Relaxed structures from a DFT study of a vacancy of Si in Si (Fd-3m)

They can include metastable forms and reference structures, such as a clean host or a free molecule. Learned potentials proposed many of the starting structures, and made any amorphous part.

A periodic cell (Si215), relaxed in HSE06:
215
Lattice="16.3327 0 0 0 0 16.3327 0 -16.3327 0" pbc="T T T"
Si 0.666 -15.648 0.676
Si 11.651 -15.624 0.653
Si 8.839 -12.99 0.699
Si 3.397 -12.949 0.679
Si 14.309 -12.908 0.676
Si 0.698 -10.199 0.681
Si 6.133 -10.221 0.685
Si 11.544 -10.222 0.682
Si 3.427 -7.471 0.682
Si 8.838 -7.473 0.685
Si 14.274 -7.495 0.681
Si 0.663 -4.785 0.676
Si 6.133 -4.703 0.699
Si 11.575 -4.745 0.679
Si 3.321 -2.069 0.652
Si 14.306 -2.046 0.676
Si 6.05 -15.958 0.987
Si 8.921 -1.735 0.987
Si 10.25 -14.334 2.018
Si 15.652 -14.28 2.041
Si 2.049 -11.573 2.047
Si 7.486 -11.599 2.041
Si 12.923 -11.573 2.036
Si 4.779 -8.847 2.041
Si 10.193 -8.847 2.041
Si 15.652 -8.847 2.041
Si 2.049 -6.121 2.036
Si 7.486 -6.094 2.041
Si 12.923 -6.121 2.047
Si 4.721 -3.359 2.018
Si 15.652 -3.414 2.041
Si 2.012 -0.68 2.041
Si 12.96 -0.68 2.041
Si 4.721 -14.334 2.065
Si 10.25 -3.359 2.064
Si 8.921 -15.958 3.096
Si 6.05 -1.736 3.097
Si 3.321 -15.624 3.43
Si 14.306 -15.648 3.406
Si 6.133 -12.99 3.384
Si 0.663 -12.908 3.407
Si 11.575 -12.949 3.404
Si 3.427 -10.222 3.401
Si 8.838 -10.221 3.398
Si 14.274 -10.198 3.402
Si 0.698 -7.495 3.402
Si 6.133 -7.473 3.398
Si 11.544 -7.471 3.401
Si 14.309 -4.785 3.407
Si 3.397 -4.745 3.404
Si 8.839 -4.703 3.383
Si 11.651 -2.069 3.43
Si 0.666 -2.046 3.407
Si 7.528 -14.487 4.567
Si 7.443 -3.206 4.567
Si 10.201 -11.592 4.749
Si 4.771 -6.101 4.749
Si 4.721 -0.657 4.72
Si 10.25 -0.703 4.72
Si 1.993 -14.264 4.791
Si 12.945 -14.288 4.766
Si 4.787 -11.6 4.756
Si 15.64 -11.549 4.768
Si 2.066 -8.853 4.761
Si 7.486 -8.847 4.758
Si 12.906 -8.84 4.761
Si 10.184 -6.093 4.756
Si 15.665 -6.144 4.768
Si 2.027 -3.405 4.766
Si 12.979 -3.429 4.79
Si 15.652 -0.68 4.775
Si 8.836 -13.037 6.018
Si 6.136 -4.657 6.018
Si 6.133 -15.671 6.064
Si 11.575 -15.651 6.106
Si 0.663 -15.648 6.146
Si 3.404 -12.93 6.125
Si 14.293 -12.921 6.133
Si 0.689 -10.202 6.124
Si 6.132 -10.222 6.116
Si 11.551 -10.216 6.121
Si 3.421 -7.478 6.121
Si 8.84 -7.472 6.115
Si 14.283 -7.492 6.124
Si 0.679 -4.772 6.133
Si 11.568 -4.764 6.125
Si 3.397 -2.043 6.106
Si 8.839 -2.023 6.064
Si 14.309 -2.046 6.146
Si 7.497 -11.626 7.428
Si 7.475 -6.067 7.428
Si 4.787 -14.299 7.454
Si 10.201 -14.305 7.462
Si 15.64 -14.287 7.505
Si 2.048 -11.566 7.488
Si 12.919 -11.566 7.488
Si 4.776 -8.85 7.482
Si 10.196 -8.844 7.481
Si 15.652 -8.847 7.485
Si 2.053 -6.127 7.488
Si 12.924 -6.127 7.488
Si 4.771 -3.388 7.462
Si 10.184 -3.395 7.454
Si 15.665 -3.407 7.505
Si 2.049 -0.675 7.482
Si 7.486 -0.68 7.455
Si 12.923 -0.686 7.482
Si 3.427 -15.654 8.832
Si 8.838 -15.657 8.834
Si 6.132 -12.939 8.833
Si 11.551 -12.934 8.839
Si 3.41 -10.205 8.85
Si 8.839 -10.231 8.823
Si 14.29 -10.209 8.846
Si 0.682 -7.485 8.846
Si 6.133 -7.462 8.823
Si 11.562 -7.488 8.849
Si 3.421 -4.76 8.839
Si 8.84 -4.754 8.833
Si 6.133 -2.037 8.834
Si 11.544 -2.04 8.832
Si 14.274 -15.653 8.856
Si 0.689 -12.93 8.853
Si 14.283 -4.763 8.853
Si 0.698 -2.041 8.856
Si 2.066 -14.293 10.201
Si 7.486 -14.296 10.208
Si 12.906 -14.293 10.214
Si 4.776 -11.573 10.205
Si 10.196 -11.573 10.211
Si 15.652 -11.57 10.208
Si 2.043 -8.847 10.208
Si 7.486 -8.847 10.208
Si 12.929 -8.847 10.208
Si 4.776 -6.121 10.211
Si 10.196 -6.121 10.205
Si 15.652 -6.124 10.208
Si 2.066 -3.4 10.214
Si 7.486 -3.397 10.208
Si 12.906 -3.4 10.201
Si 4.779 -0.68 10.208
Si 10.193 -0.68 10.208
Si 15.652 -0.68 10.208
Si 0.698 -15.653 11.56
Si 6.133 -15.657 11.582
Si 11.544 -15.654 11.583
Si 3.421 -12.934 11.577
Si 8.84 -12.939 11.583
Si 14.283 -12.93 11.563
Si 0.682 -10.209 11.57
Si 6.133 -10.231 11.592
Si 11.562 -10.205 11.566
Si 3.41 -7.489 11.566
Si 8.839 -7.462 11.592
Si 14.29 -7.485 11.57
Si 0.689 -4.764 11.563
Si 6.132 -4.755 11.583
Si 11.551 -4.76 11.577
Si 3.427 -2.04 11.583
Si 8.838 -2.037 11.582
Si 14.274 -2.041 11.559
Si 15.665 -14.287 12.91
Si 2.053 -11.567 12.928
Si 12.924 -11.566 12.927
Si 4.776 -8.844 12.934
Si 10.196 -8.85 12.934
Si 15.652 -8.847 12.931
Si 2.048 -6.127 12.927
Si 12.919 -6.127 12.927
Si 15.64 -3.407 12.91
Si 2.049 -0.686 12.934
Si 12.923 -0.675 12.934
Si 4.771 -14.305 12.953
Si 10.185 -14.299 12.962
Si 7.475 -11.626 12.987
Si 7.497 -6.067 12.987
Si 4.787 -3.395 12.961
Si 10.201 -3.388 12.953
Si 7.486 -0.68 12.96
Si 3.397 -15.651 14.31
Si 14.309 -15.648 14.269
Si 0.679 -12.921 14.282
Si 11.568 -12.93 14.291
Si 3.421 -10.216 14.295
Si 8.84 -10.222 14.3
Si 14.283 -10.202 14.291
Si 0.689 -7.492 14.291
Si 6.132 -7.472 14.3
Si 11.551 -7.478 14.295
Si 3.404 -4.764 14.291
Si 14.293 -4.773 14.282
Si 0.663 -2.046 14.269
Si 11.575 -2.043 14.309
Si 8.839 -15.671 14.351
Si 6.136 -13.037 14.398
Si 8.836 -4.657 14.398
Si 6.133 -2.023 14.351
Si 2.027 -14.288 15.649
Si 12.979 -14.264 15.625
Si 15.665 -11.549 15.648
Si 15.64 -6.144 15.648
Si 1.993 -3.43 15.625
Si 12.945 -3.405 15.649
Si 15.652 -0.68 15.641
Si 4.771 -11.592 15.666
Si 10.185 -11.601 15.66
Si 12.906 -8.853 15.654
Si 2.066 -8.84 15.654
Si 7.486 -8.847 15.657
Si 4.787 -6.093 15.66
Si 10.201 -6.101 15.666
Si 4.721 -0.704 15.695
Si 10.25 -0.657 15.695
Si 7.443 -14.488 15.849
Si 7.528 -3.206 15.848

A periodic cell (Si215, charge +1, net moment 1 μB), relaxed in HSE06:
215
Lattice="16.3327 0 0 0 0 16.3327 0 -16.3327 0" pbc="T T T"
Si 6.119 -15.652 0.686
Si 11.571 -15.652 0.681
Si 0.68 -15.65 0.675
Si 3.408 -12.928 0.671
Si 8.859 -12.931 0.687
Si 14.294 -12.93 0.675
Si 0.683 -10.203 0.671
Si 6.129 -10.208 0.676
Si 11.573 -10.212 0.683
Si 3.403 -7.482 0.676
Si 8.848 -7.487 0.682
Si 14.291 -7.491 0.686
Si 0.679 -4.751 0.687
Si 6.124 -4.762 0.682
Si 11.568 -4.767 0.685
Si 3.399 -2.038 0.683
Si 8.844 -2.043 0.685
Si 14.291 -2.04 0.681
Si 4.76 -14.282 2.045
Si 15.656 -14.287 2.035
Si 2.056 -11.555 2.024
Si 7.495 -11.568 2.038
Si 12.94 -11.575 2.046
Si 15.662 -8.85 2.045
Si 4.77 -8.841 2.035
Si 10.214 -8.848 2.043
Si 2.043 -6.115 2.039
Si 7.488 -6.123 2.042
Si 12.934 -6.126 2.045
Si 4.763 -3.397 2.043
Si 10.207 -3.404 2.045
Si 2.036 -0.671 2.046
Si 7.485 -0.677 2.045
Si 12.927 -0.684 2.039
Si 10.228 -14.295 2.059
Si 15.648 -3.383 2.06
Si 3.398 -15.652 3.407
Si 8.851 -15.652 3.407
Si 14.293 -15.651 3.391
Si 0.695 -12.916 3.374
Si 6.134 -12.928 3.398
Si 11.602 -12.928 3.431
Si 3.411 -10.2 3.394
Si 8.857 -10.209 3.404
Si 14.291 -10.212 3.406
Si 0.683 -7.476 3.398
Si 6.129 -7.482 3.402
Si 11.573 -7.488 3.406
Si 3.401 -4.754 3.404
Si 8.847 -4.764 3.406
Si 14.291 -4.759 3.407
Si 0.682 -2.008 3.432
Si 6.122 -2.038 3.406
Si 11.569 -2.041 3.405
Si 4.782 -11.555 4.75
Si 2.056 -8.829 4.75
Si 7.49 -14.289 4.763
Si 12.979 -14.318 4.809
Si 2.042 -14.25 4.763
Si 10.219 -11.577 4.771
Si 15.694 -11.568 4.762
Si 12.94 -8.851 4.77
Si 7.495 -8.844 4.762
Si 4.767 -6.116 4.762
Si 10.213 -6.124 4.767
Si 15.654 -6.121 4.763
Si 2.034 -3.391 4.771
Si 7.486 -3.398 4.767
Si 12.931 -3.398 4.766
Si 4.759 -0.671 4.77
Si 10.212 -0.68 4.766
Si 15.625 -0.63 4.81
Si 11.573 -15.66 6.14
Si 0.667 -15.556 6.138
Si 6.13 -15.65 6.125
Si 3.431 -12.916 6.111
Si 8.85 -12.933 6.127
Si 14.384 -12.941 6.135
Si 0.695 -10.179 6.111
Si 6.134 -10.203 6.122
Si 11.602 -10.237 6.123
Si 3.407 -7.476 6.122
Si 8.859 -7.492 6.126
Si 14.294 -7.48 6.125
Si 0.678 -4.76 6.128
Si 6.118 -4.751 6.126
Si 11.57 -4.76 6.128
Si 3.373 -2.008 6.123
Si 8.85 -2.04 6.128
Si 14.284 -2.038 6.14
Si 2.043 -11.568 7.444
Si 4.77 -14.287 7.482
Si 10.209 -14.294 7.489
Si 7.49 -11.568 7.484
Si 12.98 -11.615 7.513
Si 4.76 -8.85 7.476
Si 10.228 -8.865 7.489
Si 15.656 -8.841 7.482
Si 2.043 -6.121 7.484
Si 7.482 -6.129 7.485
Si 12.93 -6.123 7.487
Si 4.746 -3.383 7.489
Si 10.203 -3.408 7.489
Si 15.649 -3.402 7.489
Si 7.487 -0.68 7.487
Si 12.927 -0.684 7.502
Si 1.995 -0.63 7.512
Si 3.414 -15.651 8.845
Si 8.847 -15.655 8.849
Si 0.671 -12.941 8.755
Si 6.13 -12.93 8.844
Si 3.399 -10.212 8.847
Si 8.852 -10.212 8.847
Si 14.293 -10.196 8.845
Si 0.68 -7.48 8.844
Si 6.12 -7.491 8.847
Si 11.571 -7.486 8.847
Si 3.399 -4.759 8.847
Si 8.841 -4.77 8.849
Si 14.288 -4.763 8.849
Si 6.124 -2.04 8.847
Si 14.28 -15.664 8.858
Si 11.573 -12.945 8.854
Si 0.666 -2.038 8.854
Si 11.561 -2.05 8.857
Si 1.996 -14.318 10.159
Si 7.487 -14.292 10.208
Si 12.927 -14.307 10.211
Si 4.759 -11.575 10.198
Si 10.212 -11.572 10.207
Si 15.625 -11.615 10.158
Si 2.036 -8.851 10.198
Si 7.485 -8.851 10.204
Si 12.927 -8.844 10.211
Si 4.76 -6.126 10.204
Si 10.204 -6.13 10.209
Si 15.651 -6.123 10.208
Si 2.039 -3.398 10.207
Si 7.481 -3.406 10.209
Si 12.925 -3.408 10.213
Si 4.766 -0.684 10.211
Si 10.203 -0.685 10.213
Si 15.636 -0.684 10.211
Si 3.374 -12.928 11.536
Si 0.682 -10.237 11.536
Si 0.665 -15.66 11.565
Si 6.124 -15.652 11.567
Si 11.561 -15.663 11.577
Si 8.85 -12.934 11.568
Si 14.284 -12.945 11.565
Si 6.122 -10.212 11.565
Si 11.569 -10.21 11.569
Si 3.399 -7.488 11.565
Si 8.844 -7.49 11.57
Si 14.291 -7.486 11.567
Si 0.677 -4.76 11.568
Si 6.12 -4.767 11.57
Si 11.565 -4.77 11.573
Si 3.4 -2.041 11.569
Si 8.841 -2.045 11.573
Si 14.281 -2.05 11.577
Si 4.746 -14.295 12.91
Si 10.203 -14.295 12.935
Si 15.649 -14.294 12.929
Si 2.034 -11.577 12.919
Si 7.487 -11.572 12.925
Si 12.931 -11.572 12.926
Si 10.207 -8.851 12.931
Si 15.648 -8.865 12.91
Si 4.763 -8.848 12.924
Si 2.039 -6.124 12.925
Si 7.484 -6.127 12.93
Si 12.929 -6.13 12.934
Si 4.76 -3.404 12.931
Si 10.205 -3.406 12.933
Si 15.649 -3.408 12.935
Si 2.039 -0.68 12.926
Si 7.481 -0.682 12.934
Si 12.925 -0.685 12.935
Si 3.399 -15.652 14.287
Si 8.841 -15.655 14.297
Si 14.288 -15.655 14.291
Si 0.678 -12.933 14.288
Si 6.118 -12.931 14.279
Si 11.57 -12.934 14.288
Si 3.401 -10.209 14.281
Si 8.847 -10.212 14.291
Si 14.291 -10.212 14.286
Si 0.679 -7.492 14.279
Si 6.124 -7.487 14.29
Si 11.568 -7.49 14.294
Si 3.399 -4.764 14.291
Si 8.844 -4.766 14.294
Si 14.288 -4.77 14.297
Si 0.677 -2.04 14.288
Si 6.12 -2.043 14.294
Si 11.565 -2.045 14.297
Si 2.043 -14.289 15.648
Si 4.767 -11.568 15.643
Si 15.654 -11.568 15.648
Si 2.043 -8.844 15.643
Si 7.488 -8.847 15.65
Si 4.764 -6.123 15.65
Si 7.482 -14.291 15.656
Si 12.93 -14.292 15.651
Si 10.213 -11.572 15.651
Si 12.934 -8.851 15.653
Si 10.208 -6.127 15.654
Si 15.653 -6.129 15.656
Si 2.039 -3.398 15.652
Si 7.484 -3.402 15.654
Si 12.929 -3.406 15.657
Si 4.76 -0.677 15.653
Si 10.204 -0.682 15.657
Si 15.651 -0.68 15.651

A periodic cell (Si215, charge -2), relaxed in HSE06:
215
Lattice="16.3327 0 0 0 0 16.3327 0 -16.3327 0" pbc="T T T"
Si 0.682 -15.65 0.679
Si 6.123 -15.648 0.681
Si 11.569 -15.648 0.677
Si 3.39 -12.912 0.69
Si 8.843 -12.929 0.682
Si 14.289 -12.926 0.686
Si 0.647 -10.16 0.714
Si 6.106 -10.196 0.69
Si 11.565 -10.204 0.681
Si 3.354 -7.453 0.714
Si 8.844 -7.487 0.679
Si 6.121 -4.762 0.686
Si 11.553 -4.78 0.693
Si 3.399 -2.038 0.681
Si 8.842 -2.042 0.677
Si 14.308 -2.026 0.693
Si 14.217 -7.343 0.824
Si 0.538 -4.689 0.823
Si 4.761 -14.282 2.041
Si 10.209 -14.295 2.038
Si 15.648 -14.297 2.045
Si 7.477 -11.566 2.042
Si 12.93 -11.562 2.047
Si 10.205 -8.852 2.042
Si 7.491 -6.121 2.045
Si 4.756 -3.402 2.047
Si 10.22 -3.387 2.026
Si 2.047 -0.677 2.042
Si 7.49 -0.681 2.038
Si 12.914 -0.693 2.026
Si 2.021 -11.542 2.05
Si 4.737 -8.827 2.05
Si 15.615 -8.774 2.079
Si 1.968 -6.087 2.079
Si 12.904 -5.89 2.276
Si 15.418 -3.376 2.276
Si 8.918 -15.724 3.402
Si 14.298 -15.681 3.396
Si 3.406 -15.649 3.402
Si 0.675 -12.926 3.404
Si 6.135 -12.94 3.406
Si 11.575 -12.938 3.402
Si 3.363 -10.168 3.419
Si 8.844 -10.211 3.402
Si 14.279 -10.188 3.414
Si 6.121 -7.48 3.404
Si 11.553 -7.473 3.387
Si 3.382 -4.752 3.414
Si 8.876 -4.771 3.396
Si 11.804 -2.277 3.376
Si 0.668 -2.026 3.386
Si 6.132 -2.047 3.402
Si 0.538 -7.343 3.477
Si 13.61 -4.083 4.083
Si 7.526 -14.331 4.746
Si 10.351 -0.824 4.689
Si 2.044 -14.288 4.764
Si 12.942 -14.311 4.752
Si 4.754 -11.559 4.76
Si 10.214 -11.573 4.762
Si 15.646 -11.562 4.764
Si 1.97 -8.776 4.764
Si 7.482 -8.85 4.764
Si 12.923 -8.818 4.77
Si 4.756 -6.119 4.764
Si 10.22 -6.141 4.78
Si 15.417 -5.89 4.79
Si 2.013 -3.396 4.77
Si 7.506 -3.414 4.752
Si 4.768 -0.686 4.762
Si 15.668 -0.693 4.779
Si 11.803 -4.79 5.89
Si 14.318 -2.277 5.89
Si 6.152 -15.672 6.116
Si 11.607 -15.725 6.087
Si 0.684 -15.648 6.124
Si 8.867 -12.957 6.116
Si 3.411 -12.933 6.124
Si 14.292 -12.937 6.119
Si 0.68 -10.204 6.128
Si 6.128 -10.217 6.124
Si 11.573 -10.203 6.121
Si 3.399 -7.485 6.128
Si 8.842 -7.489 6.124
Si 14.307 -7.473 6.14
Si 0.668 -4.78 6.14
Si 6.133 -4.764 6.119
Si 8.92 -2.079 6.087
Si 3.397 -2.046 6.121
Si 10.35 -3.477 7.343
Si 13.005 -0.823 7.343
Si 4.782 -14.303 7.476
Si 10.241 -14.34 7.452
Si 15.656 -14.295 7.485
Si 2.046 -11.57 7.484
Si 7.498 -11.588 7.476
Si 12.932 -11.573 7.48
Si 4.765 -8.851 7.485
Si 15.652 -8.851 7.489
Si 10.206 -8.849 7.487
Si 2.047 -6.125 7.489
Si 7.49 -6.129 7.485
Si 12.914 -6.141 7.473
Si 4.768 -3.405 7.48
Si 15.668 -3.387 7.473
Si 2.044 -0.679 7.487
Si 7.534 -0.714 7.452
Si 3.414 -15.656 8.843
Si 8.866 -15.671 8.827
Si 14.292 -15.723 8.776
Si 11.578 -12.957 8.826
Si 6.133 -12.938 8.843
Si 8.851 -10.219 8.843
Si 14.292 -10.211 8.85
Si 0.682 -7.487 8.849
Si 3.406 -4.764 8.849
Si 8.918 -4.765 8.776
Si 14.298 -4.771 8.818
Si 6.152 -2.05 8.826
Si 11.607 -2.079 8.773
Si 0.679 -12.929 8.851
Si 3.401 -10.207 8.853
Si 6.123 -7.485 8.851
Si 11.569 -7.489 8.852
Si 0.684 -2.042 8.852
Si 2.048 -14.292 10.206
Si 7.5 -14.306 10.193
Si 12.947 -14.331 10.168
Si 4.767 -11.573 10.207
Si 10.218 -11.588 10.195
Si 15.652 -11.566 10.216
Si 7.487 -8.853 10.206
Si 2.038 -8.843 10.219
Si 12.929 -8.85 10.212
Si 4.76 -6.125 10.217
Si 10.208 -6.129 10.204
Si 15.648 -6.121 10.203
Si 2.045 -3.402 10.211
Si 7.526 -3.42 10.168
Si 12.942 -3.414 10.188
Si 4.782 -0.69 10.195
Si 10.241 -0.714 10.159
Si 15.656 -0.681 10.204
Si 11.578 -15.672 11.542
Si 8.867 -2.05 11.542
Si 6.133 -15.656 11.561
Si 0.68 -15.648 11.57
Si 3.402 -12.927 11.572
Si 8.851 -12.938 11.561
Si 14.287 -12.94 11.559
Si 0.671 -10.196 11.587
Si 6.121 -10.207 11.572
Si 11.569 -10.217 11.566
Si 3.39 -7.476 11.587
Si 8.843 -7.485 11.57
Si 14.289 -7.48 11.573
Si 0.675 -4.762 11.573
Si 6.135 -4.76 11.559
Si 11.575 -4.764 11.561
Si 3.412 -2.042 11.566
Si 14.292 -2.047 11.561
Si 4.767 -14.292 12.926
Si 10.218 -14.304 12.912
Si 15.652 -14.282 12.933
Si 2.038 -11.561 12.938
Si 7.487 -11.573 12.926
Si 12.934 -11.559 12.94
Si 10.209 -8.851 12.928
Si 4.756 -8.843 12.938
Si 7.477 -6.125 12.933
Si 12.93 -6.119 12.937
Si 4.754 -3.407 12.94
Si 10.214 -3.405 12.926
Si 15.646 -3.402 12.938
Si 2.046 -0.682 12.928
Si 7.498 -0.69 12.911
Si 12.932 -0.686 12.926
Si 15.643 -8.827 12.957
Si 2.021 -6.116 12.957
Si 8.851 -15.656 14.28
Si 3.401 -15.646 14.292
Si 14.292 -15.649 14.287
Si 0.671 -12.911 14.303
Si 6.121 -12.927 14.292
Si 11.569 -12.933 14.282
Si 3.388 -10.194 14.305
Si 8.841 -10.207 14.292
Si 14.274 -10.168 14.331
Si 0.647 -7.453 14.339
Si 6.106 -7.476 14.303
Si 11.565 -7.485 14.295
Si 8.844 -4.764 14.287
Si 14.279 -4.752 14.311
Si 3.363 -4.747 14.331
Si 0.68 -2.038 14.295
Si 6.128 -2.042 14.282
Si 11.573 -2.046 14.296
Si 7.487 -14.292 15.646
Si 12.93 -14.288 15.649
Si 10.209 -11.57 15.648
Si 10.205 -6.125 15.647
Si 7.482 -3.402 15.649
Si 4.765 -0.682 15.648
Si 10.206 -0.679 15.65
Si 15.652 -0.677 15.647
Si 2.038 -14.28 15.656
Si 4.756 -11.561 15.656
Si 15.643 -11.542 15.672
Si 2.022 -8.828 15.671
Si 7.475 -8.843 15.656
Si 12.929 -8.776 15.723
Si 4.737 -6.116 15.672
Si 15.615 -6.087 15.725
Si 1.971 -3.402 15.723
Si 12.923 -3.396 15.681

A periodic cell (Si215, charge +2), relaxed in HSE06:
215
Lattice="16.3327 0 0 0 0 16.3327 0 -16.3327 0" pbc="T T T"
Si 0.682 -15.651 0.674
Si 6.122 -15.653 0.683
Si 11.569 -15.651 0.677
Si 3.405 -12.929 0.677
Si 8.852 -12.927 0.683
Si 14.292 -12.929 0.674
Si 0.682 -10.206 0.677
Si 6.127 -10.206 0.678
Si 11.569 -10.206 0.68
Si 3.404 -7.484 0.678
Si 8.848 -7.484 0.679
Si 14.29 -7.489 0.683
Si 0.683 -4.759 0.683
Si 6.126 -4.763 0.679
Si 11.569 -4.764 0.678
Si 3.404 -2.041 0.68
Si 8.847 -2.041 0.678
Si 14.292 -2.041 0.677
Si 4.758 -14.284 2.047
Si 10.215 -14.296 2.047
Si 15.653 -14.29 2.029
Si 2.05 -11.56 2.033
Si 7.488 -11.568 2.04
Si 12.935 -11.572 2.04
Si 15.659 -8.852 2.047
Si 4.767 -8.843 2.038
Si 10.21 -8.846 2.041
Si 2.042 -6.122 2.04
Si 7.487 -6.124 2.04
Si 12.931 -6.125 2.04
Si 4.764 -3.401 2.041
Si 10.207 -3.404 2.038
Si 15.647 -3.395 2.047
Si 2.038 -0.675 2.04
Si 7.486 -0.679 2.04
Si 12.923 -0.687 2.033
Si 3.396 -15.661 3.409
Si 8.846 -15.651 3.401
Si 14.29 -15.653 3.38
Si 0.683 -12.927 3.38
Si 6.128 -12.929 3.401
Si 11.577 -12.918 3.409
Si 3.406 -10.204 3.399
Si 8.848 -10.206 3.401
Si 14.282 -10.214 3.409
Si 0.682 -7.482 3.401
Si 6.127 -7.484 3.401
Si 11.569 -7.485 3.401
Si 3.404 -4.762 3.401
Si 8.847 -4.764 3.401
Si 14.292 -4.765 3.401
Si 0.692 -2.033 3.409
Si 6.125 -2.041 3.401
Si 11.567 -2.043 3.399
Si 2.033 -14.255 4.772
Si 7.487 -14.29 4.76
Si 12.94 -14.325 4.772
Si 4.772 -11.56 4.755
Si 10.208 -11.572 4.767
Si 15.689 -11.577 4.772
Si 2.05 -8.838 4.755
Si 7.488 -8.845 4.763
Si 12.935 -8.845 4.767
Si 4.765 -6.122 4.763
Si 10.208 -6.125 4.763
Si 15.653 -6.124 4.76
Si 2.038 -3.402 4.767
Si 7.486 -3.402 4.763
Si 12.923 -3.409 4.755
Si 4.765 -0.675 4.767
Si 10.201 -0.687 4.755
Si 15.618 -0.67 4.772
Si 0.721 -15.691 6.084
Si 6.131 -15.651 6.123
Si 11.548 -15.653 6.122
Si 3.425 -12.927 6.122
Si 8.842 -12.929 6.123
Si 14.252 -12.889 6.083
Si 0.683 -10.185 6.122
Si 6.128 -10.206 6.123
Si 11.577 -10.214 6.113
Si 3.405 -7.482 6.123
Si 8.852 -7.489 6.122
Si 14.292 -7.479 6.123
Si 0.682 -4.768 6.123
Si 6.122 -4.759 6.122
Si 11.569 -4.765 6.123
Si 14.29 -2.062 6.122
Si 3.396 -2.033 6.113
Si 8.846 -2.041 6.123
Si 2.033 -11.577 7.449
Si 12.94 -0.67 7.449
Si 4.776 -14.29 7.485
Si 10.198 -14.29 7.485
Si 7.487 -11.566 7.485
Si 12.94 -11.577 7.52
Si 4.758 -8.852 7.478
Si 10.215 -8.852 7.491
Si 15.653 -8.835 7.485
Si 2.045 -6.124 7.485
Si 7.487 -6.124 7.485
Si 12.929 -6.124 7.485
Si 4.758 -3.395 7.491
Si 10.215 -3.395 7.478
Si 15.653 -3.412 7.485
Si 2.033 -0.67 7.52
Si 7.487 -0.682 7.485
Si 3.425 -15.653 8.848
Si 8.842 -15.651 8.846
Si 6.131 -12.929 8.846
Si 11.548 -12.927 8.848
Si 8.846 -10.206 8.846
Si 14.29 -10.185 8.848
Si 0.682 -7.479 8.846
Si 6.122 -7.489 8.847
Si 11.569 -7.482 8.846
Si 3.405 -4.765 8.846
Si 8.852 -4.759 8.847
Si 14.292 -4.768 8.846
Si 0.683 -2.062 8.848
Si 6.128 -2.041 8.846
Si 14.251 -15.692 8.886
Si 0.722 -12.889 8.886
Si 3.396 -10.214 8.856
Si 11.577 -2.033 8.856
Si 2.033 -14.325 10.198
Si 7.487 -14.29 10.209
Si 12.94 -14.255 10.198
Si 4.765 -11.572 10.202
Si 10.201 -11.56 10.214
Si 15.618 -11.577 10.198
Si 2.038 -8.845 10.202
Si 7.486 -8.845 10.207
Si 12.923 -8.838 10.214
Si 4.765 -6.125 10.207
Si 10.208 -6.122 10.207
Si 15.653 -6.124 10.209
Si 2.05 -3.409 10.214
Si 7.488 -3.402 10.207
Si 12.935 -3.402 10.203
Si 4.772 -0.687 10.214
Si 10.208 -0.675 10.203
Si 15.689 -0.67 10.198
Si 0.683 -15.653 11.589
Si 6.128 -15.651 11.569
Si 11.577 -15.662 11.561
Si 3.396 -12.918 11.561
Si 8.846 -12.929 11.569
Si 14.29 -12.927 11.589
Si 0.692 -10.214 11.561
Si 6.125 -10.206 11.569
Si 11.567 -10.204 11.571
Si 3.404 -7.485 11.568
Si 8.847 -7.484 11.569
Si 14.292 -7.482 11.569
Si 0.682 -4.765 11.569
Si 6.127 -4.764 11.569
Si 11.569 -4.762 11.569
Si 3.406 -2.043 11.571
Si 8.848 -2.041 11.569
Si 14.282 -2.033 11.561
Si 4.758 -14.296 12.923
Si 10.215 -14.284 12.923
Si 15.653 -14.29 12.94
Si 2.038 -11.572 12.929
Si 7.486 -11.568 12.93
Si 12.923 -11.56 12.937
Si 15.647 -8.852 12.923
Si 4.764 -8.846 12.928
Si 10.207 -8.843 12.931
Si 2.042 -6.125 12.93
Si 7.487 -6.124 12.929
Si 12.931 -6.122 12.93
Si 4.767 -3.404 12.931
Si 10.21 -3.401 12.928
Si 15.659 -3.395 12.923
Si 2.05 -0.687 12.937
Si 7.488 -0.679 12.93
Si 12.935 -0.675 12.929
Si 3.405 -15.651 14.292
Si 8.852 -15.653 14.286
Si 14.292 -15.651 14.296
Si 0.682 -12.929 14.296
Si 6.122 -12.927 14.286
Si 11.569 -12.929 14.292
Si 3.404 -10.206 14.289
Si 8.847 -10.206 14.291
Si 14.292 -10.206 14.292
Si 0.683 -7.489 14.286
Si 6.126 -7.484 14.29
Si 11.569 -7.484 14.291
Si 3.404 -4.764 14.291
Si 8.848 -4.763 14.29
Si 14.29 -4.759 14.286
Si 0.682 -2.041 14.292
Si 6.127 -2.041 14.291
Si 11.569 -2.041 14.29
Si 4.765 -11.568 15.65
Si 2.042 -8.845 15.65
Si 12.931 -3.402 15.65
Si 10.208 -0.679 15.65
Si 2.045 -14.29 15.651
Si 7.487 -14.29 15.651
Si 12.929 -14.29 15.651
Si 10.208 -11.568 15.652
Si 15.653 -11.566 15.651
Si 7.487 -8.845 15.651
Si 12.931 -8.845 15.652
Si 4.765 -6.124 15.651
Si 10.208 -6.124 15.651
Si 15.653 -6.124 15.651
Si 2.042 -3.402 15.652
Si 7.487 -3.402 15.651
Si 4.765 -0.679 15.652
Si 15.653 -0.682 15.651
